Relaxed crystal structures

Dy2ScNbO7 (Imma), relaxed in r2SCAN:
{"group": "Imma", "cell": {"a": 7.229, "b": 7.388, "c": 10.315}, "sites": [["Dy", "4a", 0, 0, 0], ["Dy", "4c", 0.25, 0.25, 0.25], ["Sc", "4d", 0.25, 0.25, 0.75], ["Nb", "4b", 0, 0, 0.5], ["O", "4e", 0, 0.25, 0.1288], ["O", "4e", 0, 0.25, 0.4291], ["O", "4e", 0, 0.25, 0.8504], ["O", "16j", 0.203, 0.029, 0.6254]]}

Nb2O5 (C2/m), relaxed in r2SCAN:
{"group": "C2/m", "cell": {"a": 12.895, "b": 3.824, "c": 3.982, "beta": 90.7}, "sites": [["Nb", "4i", 0.1464, 0, 0.0665], ["O", "2a", 0, 0, 0], ["O", "4i", 0.3152, 0, -0.004], ["O", "4i", 0.1488, 0, 0.5121]]}

NbO2 (I41/a), relaxed in r2SCAN:
{"group": "I4_1/a", "origin": 2, "cell": {"a": 9.688, "c": 5.991}, "sites": [["Nb", "16f", 0.0115, 0.0078, 0.2767], ["O", "16f", 0.1027, 0.4012, 0.0078], ["O", "16f", 0.1094, 0.3851, 0.4867]]}

ScNbO4 (P-421m), relaxed in r2SCAN:
{"group": "P-42_1m", "cell": {"a": 4.757, "c": 6.286}, "sites": [["Sc", "2c", 0, 0.5, 0.128], ["Nb", "2c", 0, 0.5, 0.6339], ["O", "4e", 0.309, 0.809, 0.1386], ["O", "4e", 0.2985, 0.7985, 0.6112]]}

ScNbO4 (P-1), relaxed in r2SCAN:
{"group": "P-1", "cell": {"a": 7.666, "b": 7.681, "c": 6.29, "alpha": 77.85, "beta": 78.69, "gamma": 87.44}, "sites": [["Nb", "2i", -0.1779, 0.4657, -0.0849], ["Nb", "2i", 0.4683, 0.1781, -0.1732], ["Sc", "2i", -0.1919, 0.4873, 0.4265], ["Sc", "2i", 0.4845, 0.1909, 0.3284], ["O", "2i", 0.0566, 0.6251, -0.1645], ["O", "2i", 0.0525, 0.6325, 0.3205], ["O", "2i", -0.3678, 0.2944, 0.0075], ["O", "2i", -0.3886, 0.2986, 0.5416], ["O", "2i", 0.6258, -0.0505, -0.1353], ["O", "2i", 0.6338, -0.057, 0.3481], ["O", "2i", 0.3009, 0.3728, -0.1488], ["O", "2i", 0.2908, 0.38, 0.3116]]}

ScNbO4 (I41/a), relaxed in r2SCAN:
{"group": "I4_1/a", "origin": 2, "cell": {"a": 9.536, "c": 6.276}, "sites": [["Sc", "8c", 0, 0, 0], ["Nb", "8d", 0, 0, 0.5], ["O", "16f", 0.1516, 0.1589, -0.0162], ["O", "16f", 0.153, 0.1474, 0.5149]]}

ScNbO4 (P21/c), no spin, relaxed in r2SCAN:
{"group": "P2_1/c", "cell": {"a": 6.277, "b": 4.782, "c": 5.69, "beta": 123.33}, "sites": [["Sc", "2a", 0, 0, 0], ["Nb", "2b", 0.5, 0, 0], ["O", "4e", 0.1684, 0.3169, 0.3042], ["O", "4e", 0.6386, 0.2941, 0.3066]]}

ScNbO4 (I-4), relaxed in r2SCAN:
{"group": "I-4", "cell": {"a": 9.551, "c": 6.28}, "sites": [["Sc", "8g", 0.0027, 0.7487, 0.873], ["Nb", "8g", 0.0139, 0.7523, 0.3664], ["O", "8g", 0.1529, 0.9097, 0.8581], ["O", "8g", 0.849, 0.5916, 0.8915], ["O", "8g", 0.1541, 0.8985, 0.3891], ["O", "8g", 0.8477, 0.6038, 0.3614]]}
